Relaxed surfaces of Nb8Os (I4/mmm)

Miller indices refer to the conventional cell with roughly a = 9.8 Å, c = 3.3 Å. A slab's termination, or an adsorbate's site, needn't be the most stable one. Unless it was free, the lattice is the bulk crystal's, which may come from another functional.

A (110) slab (16 Nb and 2 Os atoms), relaxed in r2SCAN with the first 6 atoms held:
18
Lattice="3.261 0 0 1.6305 6.9413 0 0 0 26.4058" pbc="T T F"
Nb 3.261 2.299 12.032
Nb 1.631 4.642 12.032
Nb 1.631 0 12.074
Os 0 0 14.331
Nb 1.631 2.257 14.331
Nb 3.261 4.684 14.331
Nb 3.262 2.202 7.38
Nb 1.63 4.739 7.38
Os 1.631 0 7.587
Nb 0 0 9.662
Nb 1.63 2.325 9.658
Nb 3.261 4.616 9.658
Nb 1.631 0 16.603
Nb 3.261 2.307 16.636
Nb 1.63 4.634 16.636
Nb 0 0 18.92
Nb 1.63 2.292 18.902
Nb 3.261 4.649 18.902

A (110) slab (16 Nb and 2 Os atoms), relaxed in r2SCAN:
18
Lattice="3.261 0 0 1.6305 6.9413 0 0 0 26.319" pbc="T T F"
Nb 3.261 2.316 7.446
Nb 1.631 4.625 7.446
Nb 1.631 0 7.484
Os 0 0 9.661
Nb 1.631 2.262 9.686
Nb 3.261 4.679 9.686
Nb 1.631 0 11.954
Nb 3.261 2.29 11.992
Nb 1.631 4.651 11.992
Nb 1.631 2.29 14.327
Nb 3.261 4.651 14.327
Nb 0 0 14.365
Nb 3.261 2.262 16.633
Nb 1.631 4.679 16.633
Os 1.631 0 16.658
Nb 0 0 18.835
Nb 1.631 2.316 18.873
Nb 3.261 4.625 18.873

A (301) slab (40 Nb and 5 Os atoms), relaxed in r2SCAN:
45
Lattice="8.4917 0 0 2.8177 8.0106 0 0 0 24.0761" pbc="T T F"
Nb 4.618 1.349 7.449
Nb 2.805 3.908 7.449
Nb 9.46 6.701 7.44
Nb 7.607 1.281 7.472
Nb 5.684 4.026 7.459
Nb 8.559 3.982 7.476
Nb 3.733 6.751 7.472
Nb 6.597 6.753 7.476
Os 1.852 1.312 7.688
Nb 2.794 0.004 9.733
Nb 0.931 2.634 9.733
Nb 3.789 2.684 9.711
Nb 6.623 2.664 9.689
Nb 4.711 5.364 9.689
Nb 7.568 5.361 9.707
Nb 10.38 5.39 9.736
Nb 8.529 8.003 9.736
Os 11.273 7.985 9.73
Nb 1.867 1.322 12.048
Nb 4.722 1.34 12.038
Nb 7.546 1.286 12.015
Nb 2.831 4.01 12.038
Nb 5.686 4.027 12.028
Nb 3.717 6.691 12.015
Os 9.431 6.68 12.038
Nb 8.499 4.064 12.061
Nb 6.653 6.669 12.061
Nb 6.621 2.715 14.343
Nb 4.758 5.345 14.343
Os 7.589 5.375 14.346
Nb 10.333 5.357 14.34
Nb 8.482 7.97 14.34
Nb 3.763 2.666 14.365
Nb 9.421 2.685 14.387
Nb 5.659 7.996 14.387
Nb 11.294 7.999 14.369
Os 5.701 4.038 16.388
Nb 1.868 1.323 16.617
Nb 4.748 1.441 16.627
Nb 7.485 1.367 16.6
Nb 2.935 4 16.627
Nb 8.437 4.068 16.604
Nb 3.774 6.607 16.6
Nb 6.637 6.609 16.604
Nb 9.402 6.659 16.636

A (211) slab (32 Nb and 4 Os atoms), relaxed in r2SCAN:
36
Lattice="7.1302 0 0 -1.1186 8.4177 0 0 0 24.4012" pbc="T T F"
Nb 2.914 0.242 7.584
Nb 2.405 3.146 7.587
Nb 2.038 5.987 7.551
Nb -0.05 3.839 8.236
Nb 0.348 0.843 8.293
Os -0.319 6.583 8.524
Nb 4.881 1.57 9.095
Nb 4.5 4.397 9.07
Nb 4.176 7.231 9.11
Nb 2.213 2.179 10.016
Nb 1.879 4.996 10.033
Nb 1.471 7.803 10.071
Os 7.102 0.007 10.877
Nb 6.732 2.734 10.882
Nb 6.368 5.622 10.88
Nb 4.152 3.367 11.749
Nb 4.582 0.575 11.793
Nb 3.793 6.198 11.759
Nb 1.803 1.22 12.608
Nb 1.472 4.016 12.642
Nb 1.114 6.847 12.653
Os 6.413 1.789 13.524
Nb 6.028 4.592 13.521
Nb 5.664 7.48 13.519
Nb 3.795 2.411 14.331
Nb 3.387 5.218 14.368
Nb 3.052 8.035 14.385
Nb 1.503 0.226 15.307
Nb 1.09 2.982 15.292
Nb 0.766 5.817 15.331
Os 5.585 3.63 15.877
Nb 6.037 0.952 16.108
Nb 5.316 6.375 16.165
Nb 3.471 1.554 16.817
Nb 2.861 7.068 16.814
Nb 3.228 4.227 16.851

A (101) slab (32 Nb and 4 Os atoms), relaxed in r2SCAN:
36
Lattice="7.1302 0 0 0.3729 7.1205 0 0 0 26.1528" pbc="T T F"
Nb 2.442 0.148 7.573
Nb 0.276 2.431 7.573
Nb 5.43 5.153 7.573
Nb 4.942 2.454 8.37
Nb 2.709 4.807 8.37
Os 0.078 0.074 8.595
Nb 2.275 2.159 9.362
Nb 7.15 4.553 9.474
Nb 4.921 6.902 9.474
Nb 6.77 1.864 10.512
Nb 4.537 4.305 10.451
Nb 2.215 6.663 10.512
Nb 4.147 1.667 11.519
Nb 1.882 4.054 11.519
Os 6.754 6.409 11.582
Nb 1.508 1.431 12.57
Nb 6.376 3.851 12.575
Nb 4.179 6.166 12.575
Nb 6.02 1.147 13.578
Nb 3.758 3.567 13.583
Nb 1.46 5.952 13.578
Nb 3.384 0.943 14.634
Nb 1.119 3.33 14.634
Os 6.015 5.708 14.571
Nb 5.626 3.133 15.641
Nb 3.423 5.455 15.641
Nb 0.729 0.692 15.701
Nb 5.246 0.444 16.679
Nb 0.718 5.216 16.679
Nb 2.991 2.838 16.791
Os 5.187 4.923 17.557
Nb 2.557 0.191 17.783
Nb 0.324 2.544 17.783
Nb 4.99 2.566 18.58
Nb 2.823 4.849 18.58
Nb 7.339 6.965 18.58

A (332) slab (64 Nb and 8 Os atoms), relaxed in r2SCAN:
72
Lattice="8.4917 0 0 0 13.8826 0 0 0 24.1754" pbc="T T F"
Nb 4.547 0 7.549
Nb 7.796 4.64 7.538
Nb 1.885 4.869 7.55
Nb 1.885 9.013 7.55
Nb 7.796 9.242 7.538
Nb 7.659 0 7.636
Nb 4.911 4.732 7.577
Nb 4.911 9.151 7.577
Os 1.864 0 7.8
Nb 0.919 2.284 8.725
Nb 3.752 2.327 8.692
Nb 6.62 2.304 8.715
Nb 3.82 6.941 8.745
Nb 0.919 11.598 8.725
Nb 3.752 11.556 8.692
Nb 6.62 11.579 8.715
Nb 6.752 6.941 8.758
Os 0.977 6.941 8.856
Nb 2.864 4.622 10.014
Nb 2.864 9.261 10.014
Nb 2.773 0 10.105
Nb 5.67 0 10.094
Os 8.413 0 10.126
Nb 0.04 4.642 10.11
Nb 5.734 4.623 10.054
Nb 0.04 9.241 10.11
Nb 5.734 9.26 10.054
Nb 7.568 2.239 11.443
Nb 1.896 2.296 11.45
Nb 4.729 2.307 11.434
Nb 1.884 6.941 11.408
Nb 4.799 6.941 11.417
Os 7.584 6.941 11.403
Nb 1.896 11.586 11.45
Nb 4.729 11.576 11.434
Nb 7.568 11.644 11.443
Nb 0.945 4.635 12.741
Nb 3.778 4.645 12.726
Nb 6.598 4.702 12.733
Nb 0.945 9.248 12.741
Nb 3.778 9.237 12.726
Nb 6.598 9.18 12.733
Nb 0.875 0 12.758
Nb 3.79 0 12.767
Os 6.581 0 12.772
Os 5.753 6.941 14.05
Nb 5.634 2.3 14.065
Nb 8.431 2.318 14.121
Nb 0.004 6.941 14.081
Nb 2.901 6.941 14.07
Nb 5.634 11.583 14.065
Nb 8.431 11.564 14.121
Nb 2.81 2.319 14.161
Nb 2.81 11.563 14.161
Os 4.697 0 15.319
Nb 1.854 0 15.431
Nb 7.414 0 15.417
Nb 1.921 4.614 15.484
Nb 7.545 4.637 15.46
Nb 4.755 4.657 15.45
Nb 4.755 9.226 15.45
Nb 7.545 9.245 15.46
Nb 1.921 9.268 15.484
Os 3.81 6.941 16.375
Nb 6.506 6.941 16.539
Nb 3.789 2.072 16.625
Nb 0.763 2.209 16.599
Nb 6.369 2.301 16.637
Nb 1.127 6.941 16.626
Nb 6.369 11.581 16.637
Nb 0.763 11.673 16.599
Nb 3.789 11.81 16.625

A (631) slab (64 Nb and 8 Os atoms), relaxed in r2SCAN:
72
Lattice="8.4917 0 0 0.0385 13.859 0 0 0 24.2242" pbc="T T F"
Nb 8.433 2.295 7.53
Nb 8.274 6.986 7.54
Nb 2.687 2.291 7.564
Nb 5.623 2.338 7.595
Nb 2.878 7.173 7.569
Nb 8.418 11.482 7.582
Nb 5.58 11.554 7.628
Nb 2.712 11.431 7.659
Os 5.603 6.962 7.763
Nb 0.949 4.625 8.7
Nb 3.792 4.605 8.692
Nb 6.619 4.654 8.69
Nb 6.505 9.221 8.739
Nb 0.956 9.253 8.778
Os 3.716 9.271 8.84
Nb 1.009 13.823 8.793
Nb 3.822 13.852 8.752
Nb 6.673 13.855 8.756
Nb 1.903 6.938 10.044
Nb 1.862 2.295 10.093
Nb 4.715 2.309 10.092
Nb 7.542 2.267 10.126
Nb 4.716 6.93 10.083
Nb 7.558 6.932 10.099
Os 1.895 11.571 10.093
Nb 4.703 11.561 10.101
Nb 7.606 11.579 10.118
Nb 2.829 9.27 11.406
Os 8.518 13.855 11.45
Nb 5.697 0.036 11.492
Nb 2.841 4.61 11.467
Nb 5.667 4.569 11.477
Nb 8.489 4.592 11.453
Nb 5.649 9.241 11.469
Nb 8.516 9.271 11.469
Nb 2.8 13.838 11.453
Nb 0.916 2.272 12.732
Nb 0.985 11.597 12.747
Nb 3.852 2.328 12.772
Os 6.626 2.311 12.774
Nb 1.003 6.925 12.755
Nb 3.823 6.896 12.818
Nb 6.628 6.895 12.756
Nb 3.811 11.556 12.757
Nb 6.654 11.574 12.771
Nb 4.751 0.012 14.131
Nb 7.563 0.04 14.098
Nb 1.948 4.606 14.123
Os 4.757 4.595 14.131
Nb 7.537 4.587 14.107
Nb 1.936 9.236 14.141
Nb 7.586 9.234 14.125
Nb 1.937 13.857 14.132
Nb 4.749 9.228 14.18
Nb 5.643 2.343 15.431
Os 2.936 6.895 15.384
Nb 5.696 6.913 15.446
Nb 2.829 2.314 15.472
Nb 8.47 2.311 15.469
Nb 0.146 6.945 15.485
Nb 0.033 11.512 15.534
Nb 5.703 11.541 15.524
Nb 2.86 11.561 15.532
Os 1.049 9.204 16.461
Nb 1.072 4.612 16.597
Nb 3.94 4.735 16.565
Nb 6.725 4.685 16.642
Nb 1.029 13.829 16.629
Nb 3.926 0.016 16.66
Nb 6.672 0.012 16.694
Nb 3.773 8.993 16.655
Nb 6.869 9.18 16.684

A (321) slab (40 Nb and 5 Os atoms), relaxed in r2SCAN:
45
Lattice="7.1302 0 0 -1.8643 10.5438 0 0 0 24.5511" pbc="T T F"
Nb 5.263 1.395 7.649
Nb 2.063 5.001 7.647
Nb -0.767 8.383 7.7
Nb 2.533 2.15 8.129
Nb 3.746 9.192 8.15
Os -0.335 5.832 8.373
Nb 0.008 3.107 8.767
Nb 4.202 6.58 8.808
Nb 1.18 10.07 8.82
Nb 0.36 0.274 9.434
Nb 4.497 3.818 9.357
Nb 1.481 7.358 9.468
Nb 4.893 1.114 10.191
Nb 1.898 4.628 10.194
Os -1.135 8.207 10.205
Nb 2.236 1.893 10.859
Nb -0.744 5.495 10.863
Nb 3.45 8.951 10.9
Nb -0.371 2.686 11.576
Nb 3.793 6.244 11.59
Nb 0.702 9.737 11.587
Os 0 0 12.276
Nb 4.159 3.501 12.258
Nb 1.107 7.043 12.293
Nb 4.564 0.807 12.964
Nb 1.473 4.3 12.961
Nb 5.637 7.858 12.975
Nb 1.816 1.593 13.651
Nb 6.01 5.048 13.688
Nb 3.03 8.651 13.692
Os 6.401 2.336 14.346
Nb 3.368 5.916 14.357
Nb 0.373 9.43 14.36
Nb 3.785 3.186 15.083
Nb 4.906 10.269 15.118
Nb 0.769 6.725 15.194
Nb 4.086 0.473 15.731
Nb 1.064 3.964 15.743
Nb 5.258 7.437 15.784
Os 5.601 4.712 16.178
Nb 1.52 1.352 16.401
Nb 2.733 8.394 16.422
Nb 6.033 2.16 16.851
Nb 3.203 5.543 16.904
Nb 0.003 9.149 16.902

A (210) slab (40 Nb and 5 Os atoms), relaxed in r2SCAN:
45
Lattice="3.261 0 0 0 21.9503 0 0 0 25.0423" pbc="T T F"
Nb 0 1.355 7.621
Nb 0 8.461 7.574
Nb 0 15.98 7.642
Nb 1.631 13.884 8.133
Nb 1.631 21.232 8.169
Os 1.631 6.616 8.334
Nb 0 4.529 8.676
Nb 0 11.774 8.823
Nb 0 19.091 8.825
Nb 1.631 2.155 9.573
Nb 1.631 9.503 9.556
Nb 1.631 16.819 9.597
Os 0 21.929 10.32
Nb 0 7.281 10.369
Nb 0 14.643 10.415
Nb 1.631 5.097 11.049
Nb 1.631 19.829 11.025
Nb 1.631 12.465 11.074
Nb 0 2.939 11.718
Nb 0 10.264 11.784
Nb 0 17.536 11.781
Nb 1.631 0.718 12.437
Os 1.631 15.365 12.521
Nb 1.631 8.062 12.605
Nb 0 5.841 13.324
Nb 0 13.194 13.261
Nb 0 20.466 13.258
Nb 1.631 3.683 13.994
Nb 1.631 10.901 14.017
Nb 1.631 18.265 13.968
Nb 0 16.088 14.627
Nb 0 1.5 14.673
Os 0 8.801 14.723
Nb 1.631 13.912 15.445
Nb 1.631 6.625 15.469
Nb 1.631 21.227 15.487
Nb 0 11.639 16.217
Nb 0 18.957 16.22
Nb 0 4.252 16.367
Os 1.631 2.164 16.708
Nb 1.631 9.499 16.873
Nb 1.631 16.846 16.909
Nb 0 7.425 17.421
Nb 0 14.751 17.4
Nb 0 0.319 17.468
